Relaxed point defects in In2TeO5 (P21/c)

Each is one defect in a periodic cell, named by the atoms that it adds and removes. Nearby atoms may have rearranged, and its site needn't be the most stable one. Unless it was free, the lattice is the bulk crystal's, which may come from another functional.

One O vacancy (In16O39Te8, charge +2), loosely relaxed in r2SCAN:
63
Lattice="8.2066 -5.3924 0.0118 8.2066 5.3924 0.0118 3.7157 0 10.6247" pbc="T T T"
In 6.543 2.819 0.025
O 8.404 3.991 0.338
O 8.364 -1.416 0.378
O 13.935 -0.636 0.775
O 5.739 -0.86 0.893
O 11.465 3.299 1.217
In 7.696 0.243 1.607
In 16.089 0.161 1.605
Te 4.091 -0.533 1.776
O 9.611 -3.826 1.862
Te 12.819 0.356 1.918
O 9.5 1.481 1.946
O 6.357 1.896 1.93
O 14.346 1.606 2.065
O 12.96 -0.924 3.278
O 4.621 -1.285 3.414
O 7.765 -0.826 3.403
O 16.034 -0.819 3.416
Te 10.061 2.365 3.513
Te 10.149 -3.127 3.554
In 6.453 2.967 3.713
In 6.478 -2.412 3.825
O 11.228 0.97 3.97
O 2.76 0.695 4.077
O 8.513 -3.436 4.435
O 8.545 1.943 4.564
O 5.781 1.361 4.94
O 14.05 1.361 4.995
In 4.294 -0.147 5.343
In 15.831 0.121 5.337
In 7.6 0.162 5.322
In 12.493 -0.107 5.355
O 14.299 -1.363 5.643
O 6.129 -1.341 5.72
O 11.584 -1.986 6.009
O 11.642 3.415 6.148
O 17.389 -0.73 6.496
O 9.202 -0.644 6.475
In 13.64 -2.959 6.873
In 13.672 2.422 6.934
Te 9.994 -2.229 7.022
Te 10.017 3.111 7.064
O 4.114 0.814 7.242
O 12.335 0.795 7.244
O 15.509 1.198 7.285
O 7.287 1.275 7.282
O 13.716 -1.917 8.693
O 10.608 -1.524 8.662
O 13.732 3.447 8.731
O 10.549 3.868 8.713
Te 16.038 0.382 8.898
Te 7.818 0.51 8.912
In 4.175 -0.341 8.983
In 12.414 -0.264 9.039
O 16.81 1.927 9.598
O 8.495 2.064 9.678
O 14.411 0.631 9.84
O 6.155 0.655 9.815
O 11.647 -4.143 10.321
O 11.705 1.275 10.291
In 13.424 -2.945 10.477
In 10.236 -2.588 10.561
In 13.586 2.484 10.611

One O vacancy (In16O39Te8, charge +1, atomic moments summing to 0.7 μB), loosely relaxed in r2SCAN:
63
Lattice="8.2066 -5.3924 0.0118 8.2066 5.3924 0.0118 3.7157 0 10.6247" pbc="T T T"
In 6.536 -2.564 0.018
In 6.561 2.845 0.04
O 8.413 -1.358 0.372
O 8.392 4.048 0.36
O 5.706 -0.743 0.819
O 13.928 -0.696 0.886
O 11.453 3.354 1.186
In 15.972 0.249 1.612
In 7.706 0.253 1.608
Te 4.081 -0.484 1.758
O 9.656 -3.833 1.878
O 6.444 -3.509 1.935
Te 12.447 -0.098 1.922
O 9.522 1.493 1.944
O 6.374 1.89 1.932
O 4.632 -1.251 3.384
O 12.759 -1.273 3.376
O 7.786 -0.797 3.409
O 15.993 -0.812 3.409
Te 10.097 2.294 3.547
Te 10.137 -3.117 3.58
In 6.485 -2.439 3.74
In 6.457 2.95 3.72
O 11.075 0.77 4.031
O 2.75 0.712 4.126
O 8.504 -3.44 4.466
O 8.541 1.956 4.56
O 5.803 1.349 4.954
O 14.007 1.339 4.957
In 4.314 -0.158 5.321
In 7.616 0.14 5.318
In 15.817 0.126 5.317
In 12.498 -0.152 5.357
O 6.137 -1.374 5.678
O 14.316 -1.373 5.663
O 11.607 -2.001 6.09
O 11.627 3.408 6.121
O 9.199 -0.68 6.498
O 17.382 -0.714 6.494
In 13.657 -2.97 6.892
In 13.664 2.414 6.907
Te 10.012 -2.24 7.086
Te 10.013 3.133 7.069
O 4.148 0.788 7.222
O 12.344 0.785 7.241
O 15.516 1.223 7.252
O 7.313 1.265 7.273
O 13.739 -1.912 8.706
O 10.612 -1.491 8.706
O 13.716 3.46 8.706
O 10.555 3.903 8.706
Te 7.857 0.511 8.909
Te 16.051 0.454 8.885
In 4.19 -0.315 8.993
In 12.432 -0.251 9.048
O 8.638 -3.386 9.513
O 8.544 2.079 9.638
O 6.199 0.672 9.815
O 14.414 0.711 9.799
O 11.685 -4.112 10.246
O 11.726 1.315 10.289
In 13.447 -2.932 10.504
In 13.575 2.54 10.613

One Te vacancy (In16O40Te7, charge -4), loosely relaxed in r2SCAN:
63
Lattice="8.2066 -5.3924 0.0118 8.2066 5.3924 0.0118 3.7157 0 10.6247" pbc="T T T"
In 6.575 2.894 0.016
O 8.451 4.02 0.405
O 8.411 -1.35 0.463
O 13.911 -0.606 0.641
O 5.694 -0.673 0.891
O 11.562 -2.008 1.003
O 11.418 3.418 1.188
Te 12.186 -0.299 1.395
In 7.688 0.29 1.609
In 15.95 0.303 1.616
Te 4.043 -0.437 1.783
O 6.451 -3.413 1.864
O 6.392 1.97 1.927
O 9.646 -3.891 1.958
O 9.499 1.48 2.08
O 12.825 -1.015 3.172
O 4.586 -1.265 3.384
O 7.731 -0.723 3.446
O 15.984 -0.744 3.422
Te 10.226 -3.076 3.626
In 6.493 -2.438 3.713
Te 9.959 2.309 3.693
In 6.328 3.067 3.717
O 2.767 0.684 4.118
O 8.538 -3.378 4.392
O 10.711 0.825 4.513
O 8.312 2.033 4.556
O 13.974 1.343 4.889
O 5.715 1.362 4.932
In 4.275 -0.196 5.348
In 12.467 -0.205 5.266
In 7.545 0.147 5.391
In 15.848 0.212 5.391
O 6.074 -1.374 5.627
O 11.635 -2.086 5.717
O 14.383 -1.338 5.673
O 11.73 3.321 6.196
O 9.345 4.584 6.24
In 13.354 -2.887 6.803
O 8.693 -1.033 6.847
In 13.884 2.354 6.928
O 15.874 1.625 6.988
Te 10.086 3.125 7.097
O 4.182 0.671 7.264
O 12.586 0.713 7.258
O 7.247 1.228 7.279
Te 9.461 -2.648 7.518
O 10.721 -1.473 8.646
O 13.675 -2.062 8.689
O 13.752 3.402 8.748
O 10.612 3.96 8.694
Te 7.9 0.423 8.853
In 4.306 -0.312 9.093
In 12.581 -0.303 9.099
O 8.706 -2.895 9.252
O 8.775 1.978 9.411
O 6.298 0.675 9.879
O 11.785 -4.085 10.292
O 14.447 0.438 10.321
O 11.722 1.317 10.29
In 13.609 -2.859 10.636
In 10.317 -2.47 10.561
In 13.683 2.368 10.607

One Te vacancy (In16O40Te7, charge -3, atomic moments summing to 0.9 μB), loosely relaxed in r2SCAN:
63
Lattice="8.2066 -5.3924 0.0118 8.2066 5.3924 0.0118 3.7157 0 10.6247" pbc="T T T"
In 9.953 2.389 0.024
In 6.555 2.875 0.02
O 8.419 -1.36 0.45
O 8.425 4.011 0.399
O 13.859 -0.651 0.721
O 5.699 -0.686 0.857
O 11.481 -2.011 1.086
O 11.448 3.395 1.181
Te 12.128 -0.305 1.451
In 7.682 0.28 1.604
In 15.889 0.278 1.598
O 6.431 -3.416 1.847
Te 4.061 -0.452 1.772
O 9.658 -3.996 1.882
O 6.363 1.944 1.924
O 9.493 1.473 2.104
O 12.727 -1.056 3.29
O 4.599 -1.265 3.385
O 15.925 -0.775 3.407
O 7.719 -0.726 3.435
Te 10.172 -3.156 3.517
In 6.483 -2.442 3.702
Te 9.949 2.301 3.718
In 6.27 3.06 3.7
O 2.728 0.651 4.114
O 8.472 -3.447 4.23
O 10.692 0.821 4.565
O 8.288 2.049 4.563
O 14.004 1.349 4.933
O 5.66 1.381 4.939
In 12.451 -0.174 5.332
In 4.251 -0.21 5.351
In 7.527 0.178 5.353
In 15.86 0.19 5.351
O 6.088 -1.354 5.637
O 14.306 -1.34 5.688
O 11.47 -2.095 5.983
O 11.73 3.317 6.215
O 9.326 4.566 6.234
O 8.823 -0.889 6.765
O 16.085 1.752 6.839
In 13.421 -2.932 6.859
In 13.986 2.379 6.939
Te 10.08 3.117 7.101
O 4.154 0.673 7.268
O 12.695 0.732 7.294
O 7.212 1.234 7.269
Te 9.646 -2.446 7.421
O 10.796 -1.394 8.619
O 13.721 -2.049 8.709
O 10.593 3.948 8.706
Te 7.878 0.435 8.844
O 13.789 3.39 8.764
O 8.843 -2.879 9.108
In 4.288 -0.341 9.084
In 12.682 -0.269 9.139
O 8.729 1.984 9.434
O 6.28 0.65 9.862
O 11.764 -4.098 10.269
O 11.74 1.316 10.3
O 14.497 0.461 10.369
In 10.33 -2.477 10.548
In 13.596 -2.89 10.618

One In vacancy (In15O40Te8, charge -3), loosely relaxed in r2SCAN:
63
Lattice="8.2066 -5.3924 0.0118 8.2066 5.3924 0.0118 3.7157 0 10.6247" pbc="T T T"
In 9.87 -2.787 0.056
In 6.592 -2.738 0.121
In 6.606 3.001 0.081
O 8.401 4.072 0.306
O 8.317 -1.314 0.379
O 13.536 -0.71 0.433
O 5.622 -0.737 0.782
O 11.4 3.362 1.182
O 11.169 -1.693 1.406
In 7.613 0.27 1.57
Te 4.01 -0.47 1.749
Te 12.295 -0.219 1.761
O 9.582 -3.837 1.922
O 6.31 1.924 1.911
O 14.211 1.868 1.929
O 9.378 1.566 2.025
O 13.02 -1.071 3.302
O 4.589 -1.203 3.388
O 7.695 -0.831 3.36
Te 10.067 -3.082 3.53
In 6.425 -2.531 3.65
Te 9.99 2.348 3.632
In 6.496 2.945 3.739
O 8.177 4.139 3.659
O 2.775 0.797 4.148
O 11.052 0.803 4.058
O 8.443 -3.468 4.465
O 8.608 1.787 4.776
O 5.827 1.346 4.958
O 14.04 1.317 4.991
In 15.88 0.056 5.242
In 4.308 -0.139 5.308
In 12.511 -0.115 5.307
In 7.591 0.038 5.315
O 6.101 -1.411 5.63
O 14.3 -1.367 5.698
O 11.64 3.405 6.097
O 11.691 -1.938 6.217
O 9.128 -0.892 6.471
O 17.388 -0.734 6.565
In 13.712 2.416 6.925
In 13.678 -2.959 6.957
Te 10.059 3.115 7.103
Te 10.083 -2.33 7.152
O 4.219 0.753 7.214
O 15.52 1.194 7.235
O 12.352 0.808 7.254
O 7.289 1.168 7.295
O 13.837 -1.822 8.737
O 10.529 -1.421 8.726
O 13.795 3.528 8.688
O 10.635 3.943 8.675
Te 7.921 0.446 8.921
Te 16.055 0.377 8.866
In 12.401 -0.271 9.065
In 4.242 -0.224 9.128
O 8.781 -3.485 9.371
O 8.8 1.995 9.447
O 14.457 0.772 9.83
O 11.874 -3.79 9.889
O 6.356 0.751 9.931
O 11.717 1.335 10.272
In 13.522 2.578 10.621

One In vacancy (In15O40Te8, charge -2, atomic moments summing to 0.8 μB), loosely relaxed in r2SCAN:
63
Lattice="8.2066 -5.3924 0.0118 8.2066 5.3924 0.0118 3.7157 0 10.6247" pbc="T T T"
In 9.858 -2.816 0.062
In 6.588 -2.739 0.127
In 6.609 2.981 0.056
O 8.406 4.048 0.331
O 8.317 -1.332 0.383
O 13.572 -0.72 0.466
O 5.622 -0.735 0.772
O 11.403 3.337 1.216
O 11.2 -1.747 1.389
In 7.62 0.257 1.564
Te 4.017 -0.478 1.747
Te 12.294 -0.269 1.75
O 9.591 -3.878 1.929
O 6.025 -3.496 1.947
O 6.342 1.931 1.911
O 9.452 1.48 1.985
O 12.993 -1.091 3.324
O 4.598 -1.196 3.39
O 7.716 -0.793 3.38
Te 10.07 -3.112 3.533
Te 10.098 2.252 3.565
O 8.085 4.264 3.605
In 6.442 -2.493 3.671
In 6.395 2.922 3.727
O 11.001 0.703 4.107
O 2.748 0.765 4.171
O 8.429 -3.466 4.463
O 8.556 1.941 4.633
O 14.009 1.337 5.001
O 5.809 1.351 4.97
In 4.301 -0.146 5.32
In 12.526 -0.142 5.344
In 7.603 0.104 5.309
In 15.823 0.15 5.352
O 6.123 -1.391 5.64
O 14.342 -1.381 5.682
O 11.625 3.384 6.068
O 11.698 -1.967 6.178
O 9.184 -0.795 6.431
O 17.381 -0.732 6.502
In 13.676 2.443 6.931
In 13.68 -2.967 6.979
Te 10.07 -2.281 7.118
Te 10.042 3.124 7.083
O 4.223 0.746 7.226
O 12.357 0.798 7.261
O 7.319 1.205 7.271
O 15.489 1.214 7.279
O 13.833 -1.835 8.742
O 10.555 -1.428 8.706
O 13.787 3.526 8.7
O 10.628 3.951 8.651
Te 16.071 0.398 8.897
Te 7.926 0.457 8.902
In 12.414 -0.28 9.077
In 4.245 -0.228 9.141
O 8.759 -3.447 9.402
O 8.792 2.005 9.444
O 11.863 -3.827 9.941
O 6.349 0.742 9.898
O 14.472 0.743 9.871
O 11.724 1.324 10.274
In 13.541 2.565 10.613

One interstitial O atom (In16O41Te8, charge -2), relaxed in r2SCAN:
65
Lattice="8.2066 -5.3924 0.0118 8.2066 5.3924 0.0118 3.7157 0 10.6247" pbc="T T T"
In 9.913 -2.828 0.046
In 6.579 -2.624 0.03
In 6.466 2.926 0.094
O 8.398 -1.331 0.373
O 8.369 4.063 0.391
O 5.677 -0.798 0.788
O 11.368 3.474 1.211
O 11.316 -2.128 1.512
In 7.71 0.259 1.588
O 14.246 -1.029 1.786
Te 12.385 -0.562 1.772
Te 4.103 -0.413 1.764
In 16.032 0.235 1.763
O 6.486 -3.503 1.948
O 9.584 -3.934 1.99
O 9.548 1.49 1.969
O 6.323 1.775 1.951
O 4.654 -1.208 3.382
O 7.809 -0.798 3.398
Te 10.147 -3.035 3.561
O 12.59 -1.338 3.605
O 16.213 -0.845 3.571
Te 10.036 2.333 3.59
In 6.511 -2.442 3.747
In 6.399 3.056 3.684
O 2.871 0.848 4.124
O 10.876 0.859 4.33
O 8.514 -3.411 4.509
O 8.416 1.994 4.496
O 13.988 1.367 4.939
O 5.808 1.408 4.977
In 4.344 -0.108 5.334
In 12.501 -0.114 5.349
In 7.629 0.17 5.291
In 15.861 0.184 5.4
O 6.162 -1.333 5.665
O 14.366 -1.317 5.733
O 11.755 3.43 6.169
O 11.66 -1.942 6.25
O 9.344 4.662 6.373
O 9.145 -0.762 6.531
In 13.686 -2.929 6.919
In 13.74 2.44 6.93
Te 10.025 -2.293 7.124
Te 10.12 3.137 7.075
O 15.558 1.369 7.217
O 4.181 0.807 7.26
O 12.366 0.822 7.266
O 7.312 1.208 7.263
O 13.764 3.528 8.74
O 10.63 3.916 8.71
O 13.721 -1.919 8.752
O 10.551 -1.487 8.75
Te 16.056 0.293 8.872
Te 7.867 0.356 8.852
In 4.241 -0.247 9.07
In 12.43 -0.244 9.065
O 8.86 1.806 9.42
O 16.992 1.793 9.505
O 14.42 0.733 9.764
O 6.301 0.733 9.858
O 11.822 -4.067 10.327
O 11.736 1.367 10.299
O 16.563 -0.895 10.473
In 13.564 2.542 10.625

One interstitial O atom (In16O41Te8, charge -1, atomic moments summing to 0.9 μB), loosely relaxed in r2SCAN:
65
Lattice="8.2066 -5.3924 0.0118 8.2066 5.3924 0.0118 3.7157 0 10.6247" pbc="T T T"
In 9.919 -2.83 0.022
In 6.603 -2.598 0.046
In 9.854 2.573 0.025
In 6.51 2.871 0.074
O 8.425 -1.336 0.381
O 8.382 4.073 0.39
O 5.704 -0.783 0.79
O 11.413 3.461 1.198
O 11.421 -2.146 1.376
In 7.746 0.245 1.612
O 14.199 -1.057 1.7
In 16.018 0.239 1.732
Te 12.364 -0.574 1.783
Te 4.125 -0.418 1.761
O 6.342 1.753 1.947
O 9.579 -3.928 1.988
O 6.465 -3.515 1.951
O 9.557 1.501 1.978
O 4.67 -1.205 3.384
O 7.824 -0.821 3.418
O 16.17 -0.847 3.543
Te 10.118 -3.088 3.592
O 12.567 -1.32 3.572
Te 10.065 2.329 3.6
In 6.385 3.037 3.655
In 6.498 -2.445 3.751
O 2.788 0.776 4.179
O 10.913 0.831 4.274
O 8.495 -3.436 4.538
O 8.452 2.001 4.525
O 5.806 1.403 4.963
O 14 1.37 4.979
In 4.345 -0.105 5.336
In 7.628 0.173 5.294
In 12.492 -0.113 5.358
In 15.847 0.132 5.386
O 6.148 -1.341 5.683
O 14.327 -1.326 5.692
O 11.644 3.464 6.109
O 11.656 -1.942 6.232
O 9.158 -0.736 6.534
O 17.329 -0.761 6.706
In 13.69 -2.925 6.918
In 13.679 2.459 6.929
Te 10.031 -2.268 7.13
Te 10.082 3.081 7.117
O 15.518 1.287 7.248
O 4.185 0.813 7.261
O 12.339 0.842 7.271
O 7.304 1.209 7.258
O 13.768 -1.871 8.737
O 13.787 3.519 8.738
O 10.722 3.813 8.716
O 10.579 -1.471 8.752
Te 7.867 0.366 8.848
Te 16.047 0.404 8.917
In 4.253 -0.249 9.062
In 12.43 -0.237 9.067
O 8.786 -3.487 9.442
O 8.846 1.842 9.393
O 6.295 0.735 9.848
O 14.432 0.754 9.827
O 11.815 -4.063 10.318
O 16.723 -0.76 10.327
O 11.765 1.353 10.317

One interstitial Te atom (In16O40Te9, charge +4), loosely relaxed in r2SCAN:
65
Lattice="8.2066 -5.3924 0.0118 8.2066 5.3924 0.0118 3.7157 0 10.6247" pbc="T T T"
O 8.38 -1.367 0.281
O 8.627 4.14 0.583
O 13.945 -0.961 0.794
O 5.908 -0.497 0.801
O 11.338 3.466 0.822
O 11.519 -2.275 1.122
Te 2.022 -0.516 1.334
In 7.979 0.145 1.612
In 15.515 0.388 1.64
Te 12.264 -0.672 1.702
O 6.065 -3.372 1.88
Te 4.783 0.505 1.91
O 9.636 1.438 1.904
O 9.191 -3.702 2.055
O 6.318 1.733 2.055
O 4.773 -0.774 3.275
O 12.892 -1.3 3.353
O 7.835 -0.869 3.434
O 15.979 -0.684 3.375
Te 10.031 -2.864 3.567
Te 10.191 2.102 3.575
In 6.285 -2.316 3.667
O 11.251 -4.267 3.866
In 6.574 3.052 3.861
O 10.874 0.493 4.166
O 8.521 1.95 4.47
O 8.735 -3.308 4.855
O 13.994 1.411 4.881
O 5.832 1.427 4.978
In 12.543 -0.134 5.321
In 4.204 -0.016 5.303
In 7.557 0.128 5.307
In 15.831 0.276 5.315
O 6.002 -1.304 5.604
O 14.358 -1.287 5.734
O 11.574 3.471 6.028
O 11.471 -1.887 6.066
O 17.416 -0.592 6.496
O 8.892 -0.732 6.848
In 13.597 2.483 6.837
In 13.662 -2.945 6.893
Te 9.979 3.195 7.005
Te 9.988 -2.343 7.112
O 12.33 0.825 7.217
O 3.981 0.923 7.188
O 15.445 1.291 7.247
O 7.089 1.01 7.371
O 13.607 3.558 8.644
O 13.65 -2.019 8.71
O 10.506 -1.45 8.714
Te 7.988 0.054 8.687
O 10.581 3.857 8.701
Te 16.098 0.455 8.791
In 4.102 -0.198 8.936
In 12.389 -0.321 8.953
O 8.866 1.573 9.293
O 8.532 -3.341 9.492
O 14.451 0.488 9.753
O 11.547 -4.133 10.304
O 6.052 0.51 10.324
O 11.805 1.341 10.32
In 13.693 2.33 10.358
In 10.232 2.67 10.473
In 13.471 -2.878 10.608
In 10.149 -2.47 10.624

One interstitial Te atom (In16O40Te9, charge +3, atomic moments summing to 0.7 μB), loosely relaxed in r2SCAN:
65
Lattice="8.2066 -5.3924 0.0118 8.2066 5.3924 0.0118 3.7157 0 10.6247" pbc="T T T"
In 6.44 -2.446 0.032
O 8.378 -1.334 0.298
O 8.772 4.235 0.525
O 3.241 -1.978 0.624
O 13.974 -0.866 0.777
O 5.881 -0.468 0.958
O 11.544 -2.183 1.075
Te 2.279 -0.526 1.282
In 7.948 0.212 1.604
In 15.649 0.37 1.618
Te 12.306 -0.601 1.7
O 6.157 -3.406 1.886
O 9.651 1.465 1.895
O 6.559 1.932 1.941
O 9.307 -3.735 1.99
Te 4.822 0.517 2.203
O 12.884 -1.31 3.339
O 4.535 -1.027 3.336
O 7.752 -0.815 3.424
O 15.995 -0.679 3.391
Te 10.012 -2.914 3.58
Te 10.178 2.124 3.58
In 6.273 -2.34 3.679
In 6.59 3.032 3.809
O 11.1 -4.379 3.997
O 10.88 0.511 4.142
O 8.523 1.949 4.504
O 8.577 -3.303 4.722
O 5.795 1.384 4.928
O 13.963 1.386 4.893
In 12.526 -0.159 5.304
In 4.176 -0.115 5.339
In 7.542 0.116 5.335
In 15.81 0.245 5.316
O 5.999 -1.33 5.624
O 14.346 -1.333 5.702
O 11.5 -1.897 6.114
O 11.534 3.394 6.07
O 17.386 -0.642 6.52
O 8.934 -0.697 6.773
In 13.593 2.45 6.842
In 13.59 -2.959 6.86
Te 9.945 -2.277 7.119
Te 9.943 3.148 7.053
O 12.327 0.8 7.203
O 3.966 0.874 7.179
O 15.445 1.258 7.243
O 7.028 1.023 7.401
O 13.603 3.576 8.615
O 13.646 -2.002 8.68
O 10.497 -1.448 8.738
O 10.554 3.838 8.736
Te 7.839 0.143 8.827
Te 16.091 0.419 8.796
In 12.375 -0.32 8.946
In 4.07 -0.206 8.944
O 8.658 -3.413 9.429
O 8.743 1.667 9.363
O 14.453 0.526 9.76
O 6.19 0.563 10.195
O 11.779 1.349 10.243
O 11.627 -4.085 10.289
In 13.621 2.353 10.343
In 10.17 2.664 10.53
In 13.504 -2.824 10.593

One interstitial In atom (In17O40Te8, charge +3), loosely relaxed in r2SCAN:
65
Lattice="8.2066 -5.3924 0.0118 8.2066 5.3924 0.0118 3.7157 0 10.6247" pbc="T T T"
O 8.429 4.028 0.341
O 8.471 -1.295 0.609
O 5.559 -0.899 0.727
O 14.025 -0.598 0.698
O 11.277 -1.377 1.308
O 11.335 3.131 1.309
In 7.204 0.329 1.421
In 16.126 0.215 1.636
Te 3.957 -0.668 1.761
Te 12.657 0.023 1.783
O 6.168 2.032 1.857
O 9.71 -3.858 1.966
O 6.408 -3.656 1.959
O 9.322 1.418 1.967
In 9.671 -0.693 2.393
O 4.709 -1.33 3.345
O 13.019 -0.973 3.325
O 7.805 -0.75 3.308
O 16.128 -0.908 3.413
Te 9.978 2.268 3.557
Te 10.249 -3.406 3.717
In 6.516 -2.518 3.743
In 6.439 2.953 3.726
O 10.797 0.559 3.947
O 2.661 0.325 4.174
O 8.542 -3.48 4.496
O 8.445 1.953 4.582
O 5.763 1.309 4.909
O 14.01 1.309 4.966
In 12.484 -0.161 5.334
In 15.815 0.065 5.33
In 4.362 -0.254 5.354
In 7.58 0.151 5.394
O 6.204 -1.429 5.629
O 14.295 -1.409 5.66
O 11.626 3.313 6.034
O 11.585 -2.029 6.074
O 17.381 -0.74 6.509
O 9.238 -0.65 6.477
In 13.622 -2.974 6.905
In 13.685 2.38 6.91
Te 9.997 -2.224 7.111
Te 10.045 3.123 7.072
O 4.161 0.759 7.212
O 12.333 0.765 7.214
O 15.524 1.2 7.245
O 7.251 1.237 7.292
O 13.714 -1.915 8.73
O 13.744 3.472 8.676
O 10.646 3.942 8.656
O 10.645 -1.521 8.754
Te 16.034 0.392 8.863
Te 7.915 0.534 8.907
In 4.28 -0.254 9.021
In 12.439 -0.264 9.028
O 8.688 -3.497 9.532
O 8.518 2.163 9.582
O 14.383 0.705 9.774
O 6.307 0.641 9.907
O 11.619 1.293 10.232
O 11.908 -4.04 10.344
In 13.528 2.497 10.539
In 13.75 -2.838 10.594
In 10.327 -2.693 10.626
In 10.257 2.937 10.555

One interstitial In atom (In17O40Te8, charge +1), loosely relaxed in r2SCAN:
65
Lattice="8.2066 -5.3924 0.0118 8.2066 5.3924 0.0118 3.7157 0 10.6247" pbc="T T T"
O 8.428 4.065 0.365
O 8.433 -1.273 0.455
O 11.832 -1.975 0.727
O 5.591 -0.787 0.707
O 14.069 -0.576 0.855
O 11.372 3.236 1.291
In 7.38 0.339 1.424
Te 12.347 -0.428 1.641
In 16.034 0.273 1.636
Te 4.011 -0.574 1.763
O 9.744 -4.001 1.945
O 6.586 -3.426 1.939
O 6.234 1.995 1.879
O 9.394 1.464 2.07
In 9.733 -0.704 2.94
O 4.718 -1.291 3.349
O 12.836 -1.146 3.332
O 16.06 -0.857 3.412
O 7.671 -0.598 3.373
Te 9.943 2.454 3.61
Te 10.361 -3.521 3.67
In 6.546 -2.449 3.749
In 6.394 2.989 3.721
O 2.498 0.106 4.218
O 10.844 0.903 4.236
O 8.634 -3.44 4.486
O 8.38 2.063 4.592
O 5.661 1.373 4.929
O 14.069 1.355 4.962
In 4.287 -0.235 5.347
In 12.526 -0.081 5.309
In 15.868 0.103 5.319
In 7.492 0.247 5.387
O 6.165 -1.379 5.661
O 14.299 -1.352 5.656
O 11.596 -1.927 6.08
O 11.652 3.354 6.155
O 9.185 -0.622 6.399
O 17.319 -0.798 6.592
In 13.574 -2.927 6.901
In 13.697 2.424 6.93
Te 9.989 -2.168 7.058
Te 10.041 3.083 7.134
O 4.126 0.78 7.223
O 12.389 0.792 7.233
O 15.547 1.235 7.249
O 7.203 1.247 7.28
O 13.694 -1.907 8.717
O 10.592 -1.43 8.692
O 13.772 3.508 8.71
O 10.612 3.951 8.709
Te 7.877 0.418 8.842
Te 16.074 0.441 8.872
In 4.265 -0.244 9.038
In 12.448 -0.241 9.046
O 8.836 1.924 9.334
O 8.742 -3.433 9.479
O 14.435 0.743 9.802
O 6.347 0.695 9.916
O 11.881 -4.026 10.298
O 11.704 1.371 10.25
In 13.69 -2.817 10.637
In 10.351 -2.599 10.613
In 13.547 2.539 10.6
In 10.216 2.951 10.614

One interstitial In atom (In17O40Te8, charge +2, atomic moments summing to 0.7 μB), loosely relaxed in r2SCAN:
65
Lattice="8.2066 -5.3924 0.0118 8.2066 5.3924 0.0118 3.7157 0 10.6247" pbc="T T T"
In 6.622 -2.667 0.015
O 8.435 4.03 0.349
O 8.454 -1.307 0.604
O 5.561 -0.875 0.727
O 14.033 -0.588 0.709
O 11.296 -1.346 1.186
O 11.333 3.146 1.303
In 7.253 0.331 1.427
In 16.132 0.235 1.636
Te 3.965 -0.661 1.779
Te 12.603 -0.025 1.756
O 9.789 -3.948 1.93
O 6.189 2.031 1.852
O 6.469 -3.608 1.957
O 9.376 1.334 1.99
In 9.664 -0.835 2.58
O 4.7 -1.377 3.347
O 12.951 -1.014 3.318
O 7.671 -0.677 3.328
O 16.077 -0.898 3.398
Te 9.978 2.277 3.554
Te 10.339 -3.459 3.692
In 6.541 -2.503 3.746
In 6.408 2.96 3.722
O 10.841 0.642 4.033
O 2.578 0.147 4.114
O 8.6 -3.498 4.465
O 8.429 1.966 4.571
O 5.705 1.329 4.912
O 14.046 1.321 4.969
In 4.303 -0.263 5.326
In 12.511 -0.127 5.329
In 15.85 0.073 5.309
In 7.533 0.176 5.384
O 6.17 -1.412 5.648
O 14.307 -1.394 5.66
O 11.607 -1.961 6.123
O 11.628 3.297 6.065
O 17.368 -0.768 6.534
O 9.192 -0.648 6.48
In 13.594 -2.963 6.896
In 13.705 2.392 6.923
Te 9.998 -2.203 7.103
Te 10.045 3.099 7.088
O 4.137 0.755 7.2
O 12.361 0.779 7.226
O 15.563 1.221 7.231
O 7.235 1.251 7.282
O 13.699 -1.924 8.731
O 13.757 3.484 8.692
O 10.649 3.933 8.665
O 10.62 -1.492 8.753
Te 16.047 0.405 8.853
Te 7.902 0.528 8.891
In 12.441 -0.266 9.033
In 4.283 -0.249 9.019
O 8.707 -3.492 9.528
O 8.563 2.143 9.541
O 14.385 0.734 9.725
O 6.303 0.669 9.889
O 11.638 1.305 10.233
O 11.899 -4.041 10.326
In 13.73 -2.823 10.619
In 13.53 2.493 10.557
In 10.261 2.944 10.568

O in place of one Te atom (In16O41Te7, charge -2), loosely relaxed in r2SCAN:
64
Lattice="8.2066 -5.3924 0.0118 8.2066 5.3924 0.0118 3.7157 0 10.6247" pbc="T T T"
In 9.832 -2.914 0.015
In 6.522 2.835 0.021
In 9.905 2.376 0.058
O 8.344 -1.411 0.429
O 8.368 3.996 0.391
O 13.791 -0.703 0.716
O 5.629 -0.755 0.779
O 11.397 -2.07 1.184
O 11.392 3.365 1.25
Te 12.08 -0.361 1.503
In 7.659 0.238 1.587
In 15.805 0.221 1.582
Te 4.04 -0.477 1.777
O 9.526 -4.002 1.932
O 6.379 -3.458 1.87
O 6.317 1.873 1.919
O 9.406 1.512 2.103
O 12.753 -1.097 3.311
O 4.637 -1.25 3.395
O 7.753 -0.787 3.412
O 15.918 -0.807 3.394
Te 10.112 -3.159 3.519
In 6.49 -2.462 3.721
Te 9.973 2.329 3.681
In 6.291 3.011 3.684
O 2.795 0.714 4.098
O 10.822 0.855 4.422
O 8.498 -3.46 4.456
O 8.358 2.045 4.615
O 5.734 1.36 4.949
O 14.075 1.349 4.998
In 12.53 -0.131 5.294
In 7.601 0.148 5.321
In 4.299 -0.187 5.35
In 15.871 0.106 5.353
O 6.141 -1.374 5.674
O 14.367 -1.365 5.693
O 11.666 -1.952 6.089
O 11.739 3.341 6.227
O 9.394 4.647 6.223
O 9.14 -0.758 6.55
In 13.616 -2.965 6.889
In 13.776 2.404 6.969
Te 10.066 -2.273 7.139
Te 10.058 3.145 7.079
O 15.799 1.528 7.181
O 4.182 0.719 7.261
O 12.576 0.706 7.3
O 7.252 1.178 7.267
O 16.292 1.234 8.514
O 13.715 -2.059 8.739
O 10.743 -1.412 8.682
O 10.565 3.931 8.7
O 13.736 3.39 8.802
Te 7.861 0.392 8.866
O 8.626 -2.879 9.001
In 4.244 -0.344 9.07
In 12.697 -0.27 9.169
O 8.709 1.934 9.447
O 6.262 0.634 9.87
O 11.701 -4.12 10.255
O 11.706 1.29 10.296
In 10.256 -2.557 10.546
O 14.422 0.414 10.464
